Relaxed surfaces of WB (I41/amd)

Miller indices refer to the conventional cell with roughly a = 3.1 Å, c = 16.9 Å. A slab's termination, or an adsorbate's site, needn't be the most stable one. Unless it was free, the lattice is the bulk crystal's, which may come from another functional.

A (112) slab with H added as an adsorbate (B32HW32), relaxed in r2SCAN with the first 32 atoms held:
65
Lattice="-8.851 0 0 -4.4255 -8.7305 0 0 0 21.9644" pbc="T T F"
B -9.387 -7.477 6.141
B -4.961 -7.477 6.141
B -6.103 -3.111 6.141
B -1.677 -3.111 6.141
B -7.143 -4.528 6.357
B -2.717 -4.528 6.357
B -8.347 -0.162 6.357
B -3.921 -0.162 6.357
W -11.621 -6.9 6.47
W -7.195 -6.9 6.47
W -8.294 -2.535 6.47
W -3.868 -2.535 6.47
W -9.384 -5.139 6.768
W -4.959 -5.139 6.768
W -6.105 -0.774 6.768
W -1.68 -0.774 6.768
B -11.594 -8.086 8.313
B -7.169 -8.086 8.313
B -8.321 -3.72 8.313
B -3.895 -3.72 8.313
W -9.366 -7.431 8.505
W -4.94 -7.431 8.505
W -6.123 -3.066 8.505
W -1.698 -3.066 8.505
W -11.58 -5.694 8.862
W -7.154 -5.694 8.862
W -8.335 -1.329 8.862
W -3.91 -1.329 8.862
B -9.384 -5.027 9.004
B -4.958 -5.027 9.004
B -6.106 -0.662 9.004
B -1.68 -0.662 9.004
B -9.389 -8.636 10.461
B -4.96 -8.632 10.459
B -10.534 -4.271 10.462
B -6.102 -4.274 10.454
W -11.586 -7.965 10.568
W -7.158 -7.963 10.596
W -8.333 -3.598 10.601
W -3.905 -3.599 10.601
W -9.382 -6.228 10.971
W -4.925 -6.231 10.972
W -6.12 -1.865 10.963
W -1.698 -1.867 10.964
B -7.168 -5.581 11.143
B -11.601 -5.573 11.164
B -8.32 -1.202 11.15
B -3.895 -1.205 11.154
W -9.388 -8.51 12.695
W -4.958 -8.515 12.695
W -6.109 -4.154 12.691
W -10.535 -4.149 12.698
W -7.191 -6.753 12.99
W -8.296 -2.391 12.993
W -3.873 -2.389 12.995
W -11.61 -6.763 13.096
B -8.345 -4.762 13.101
B -3.923 -4.769 13.08
B -7.149 -0.387 13.133
B -2.723 -0.398 13.084
B -9.373 -6.183 13.334
B -4.975 -6.18 13.327
B -6.107 -1.821 13.318
B -1.68 -1.817 13.321
H -11.652 -6.828 14.83

A (112) slab with H added as an adsorbate (B32HW32), relaxed in r2SCAN with the first 32 atoms held:
65
Lattice="-8.851 0 0 -4.4255 -8.7305 0 0 0 21.9644" pbc="T T F"
B -9.387 -7.477 6.141
B -4.961 -7.477 6.141
B -6.103 -3.111 6.141
B -1.677 -3.111 6.141
B -7.143 -4.528 6.357
B -2.717 -4.528 6.357
B -8.347 -0.162 6.357
B -3.921 -0.162 6.357
W -11.621 -6.9 6.47
W -7.195 -6.9 6.47
W -8.294 -2.535 6.47
W -3.868 -2.535 6.47
W -9.384 -5.139 6.768
W -4.959 -5.139 6.768
W -6.105 -0.774 6.768
W -1.68 -0.774 6.768
B -11.594 -8.086 8.313
B -7.169 -8.086 8.313
B -8.321 -3.72 8.313
B -3.895 -3.72 8.313
W -9.366 -7.431 8.505
W -4.94 -7.431 8.505
W -6.123 -3.066 8.505
W -1.698 -3.066 8.505
W -11.58 -5.694 8.862
W -7.154 -5.694 8.862
W -8.335 -1.329 8.862
W -3.91 -1.329 8.862
B -9.384 -5.027 9.004
B -4.958 -5.027 9.004
B -6.106 -0.662 9.004
B -1.68 -0.662 9.004
B -9.388 -8.643 10.448
B -10.527 -4.277 10.445
B -4.964 -8.636 10.454
B -6.106 -4.27 10.457
W -11.584 -7.959 10.594
W -7.154 -7.962 10.594
W -8.327 -3.597 10.594
W -3.91 -3.599 10.598
W -9.37 -6.227 11
W -4.951 -6.231 10.966
W -6.127 -1.871 10.958
W -1.689 -1.874 10.971
B -3.893 -1.217 11.14
B -11.605 -5.567 11.172
B -7.175 -5.576 11.151
B -8.316 -1.202 11.155
W -9.355 -8.549 12.665
W -4.956 -8.502 12.694
W -6.113 -4.152 12.697
W -10.537 -4.094 12.661
W -11.616 -6.762 13.021
W -7.191 -6.756 13.003
B -3.921 -4.765 13.047
W -8.298 -2.396 12.997
W -3.864 -2.382 12.997
B -7.138 -0.408 13.038
B -8.349 -4.768 13.119
B -2.715 -0.39 13.152
B -4.956 -6.185 13.331
B -6.099 -1.829 13.31
B -1.675 -1.802 13.332
B -9.392 -6.207 13.389
H -10.333 -6.312 14.355

A (112) slab with H added as an adsorbate (B32HW32), relaxed in r2SCAN with the first 32 atoms held:
65
Lattice="-8.851 0 0 -4.4255 -8.7305 0 0 0 21.9644" pbc="T T F"
B -9.387 -7.477 6.141
B -4.961 -7.477 6.141
B -6.103 -3.111 6.141
B -1.677 -3.111 6.141
B -7.143 -4.528 6.357
B -2.717 -4.528 6.357
B -8.347 -0.162 6.357
B -3.921 -0.162 6.357
W -11.621 -6.9 6.47
W -7.195 -6.9 6.47
W -8.294 -2.535 6.47
W -3.868 -2.535 6.47
W -9.384 -5.139 6.768
W -4.959 -5.139 6.768
W -6.105 -0.774 6.768
W -1.68 -0.774 6.768
B -11.594 -8.086 8.313
B -7.169 -8.086 8.313
B -8.321 -3.72 8.313
B -3.895 -3.72 8.313
W -9.366 -7.431 8.505
W -4.94 -7.431 8.505
W -6.123 -3.066 8.505
W -1.698 -3.066 8.505
W -11.58 -5.694 8.862
W -7.154 -5.694 8.862
W -8.335 -1.329 8.862
W -3.91 -1.329 8.862
B -9.384 -5.027 9.004
B -4.958 -5.027 9.004
B -6.106 -0.662 9.004
B -1.68 -0.662 9.004
B -9.396 -8.644 10.446
B -4.96 -8.642 10.45
B -10.528 -4.278 10.453
B -6.105 -4.271 10.461
W -11.588 -7.967 10.602
W -7.158 -7.972 10.593
W -8.329 -3.6 10.594
W -3.902 -3.598 10.592
W -9.361 -6.238 10.962
W -4.949 -6.229 10.963
W -6.128 -1.866 10.967
W -1.69 -1.882 11
B -11.598 -5.585 11.139
B -7.171 -5.575 11.149
B -8.322 -1.211 11.151
B -3.89 -1.208 11.185
W -9.416 -8.507 12.679
W -4.945 -8.517 12.681
W -10.519 -4.198 12.663
W -6.095 -4.141 12.7
B -2.745 -0.393 12.777
W -11.629 -6.76 12.993
W -7.196 -6.746 12.987
W -8.305 -2.393 13
W -3.89 -2.414 13.035
B -8.341 -4.765 13.111
B -3.917 -4.766 13.145
B -7.156 -0.404 13.13
B -9.378 -6.195 13.317
B -4.966 -6.19 13.326
B -6.107 -1.811 13.338
B -1.71 -1.809 13.385
H -2.565 -2.183 14.372
